Relaxed structures: In0.5625Ga0.4375As/In0.75Al0.25As on InP(001)

Each layer is strained to the substrate's lattice, and an alloy is one quasirandom cell.

A superlattice of the two layers (Al5As48Ga11In32), relaxed in r2SCAN:
96
Lattice="8.3226 0 0 0 8.3226 0 0 0 35.9386" pbc="T T T"
Ga 4.175 4.187 0.811
In 8.308 4.181 0.789
In 4.175 8.302 0.847
In 8.303 8.295 0.808
As 2.168 4.243 2.226
As 6.155 4.165 2.291
As 6.249 0.004 2.445
As 2.068 8.228 2.379
Ga 6.226 2.139 3.737
Ga 2.093 6.181 3.721
Ga 6.228 6.192 3.721
In 2.091 2.129 3.771
As 8.319 6.138 5.073
As 4.164 6.151 5.093
As 4.276 2.176 5.215
As 8.204 2.185 5.193
Ga 4.199 4.205 6.595
Ga 8.283 4.202 6.59
In 4.2 8.286 6.61
In 8.277 8.285 6.611
As 2.08 4.17 7.899
As 6.243 4.27 8.02
As 2.088 0.011 8.109
As 6.227 8.22 8.23
In 6.228 2.143 9.587
In 2.104 2.155 9.581
In 2.101 6.186 9.575
Ga 6.232 6.183 9.578
As 8.219 6.221 10.996
As 0.006 2.083 11.12
As 4.275 6.126 11.07
As 4.166 2.203 11.195
Ga 4.211 4.206 12.613
In 8.288 4.194 12.62
In 4.202 8.287 12.575
In 8.275 8.273 12.623
As 2.185 4.276 14.008
As 6.152 4.165 14.14
As 2.1 8.203 14.112
As 6.214 0.001 14.244
In 2.115 2.111 15.491
Ga 2.123 6.202 15.52
Ga 6.209 6.21 15.547
Ga 6.201 2.116 15.555
As 0.011 6.212 16.838
As 8.238 2.103 16.92
As 4.158 6.141 16.948
As 4.239 2.18 17.029
Al 4.174 4.183 18.449
In 4.17 8.299 18.439
In 8.312 8.295 18.434
In 8.314 4.184 18.489
As 2.204 4.176 19.917
As 6.121 4.188 19.932
As 2.09 8.307 19.995
As 6.232 8.301 20.008
In 2.146 2.098 21.515
In 6.178 2.1 21.51
In 2.149 6.223 21.568
In 6.182 6.225 21.564
As 8.32 2.092 22.982
As 8.315 6.233 23.041
As 4.165 2.081 23.197
As 4.18 6.242 23.255
Al 4.178 0.022 24.578
In 8.297 0.025 24.571
Al 4.179 4.139 24.574
In 8.297 4.139 24.573
As 2.186 0.002 25.991
As 2.178 4.158 25.97
As 6.126 0.102 26.082
As 6.136 4.059 26.063
Al 6.187 2.093 27.544
In 2.139 6.229 27.547
In 6.188 6.231 27.543
In 2.131 2.092 27.551
As 8.221 2.07 28.931
As 0.002 6.255 29.034
As 4.264 2.178 29.084
As 4.165 6.144 29.19
In 8.307 4.132 30.545
In 4.177 0.028 30.588
In 8.304 0.031 30.584
Al 4.179 4.132 30.582
As 2.175 4.128 32.006
As 6.148 4.139 32.037
As 2.089 0.022 32.137
As 6.231 0.016 32.17
In 2.125 6.198 33.628
In 6.206 6.198 33.64
In 2.122 2.117 33.687
In 6.202 2.119 33.701
As -0.001 6.233 35.142
As 0.005 2.081 35.204
As 4.157 2.175 35.336
As 4.172 6.151 35.276
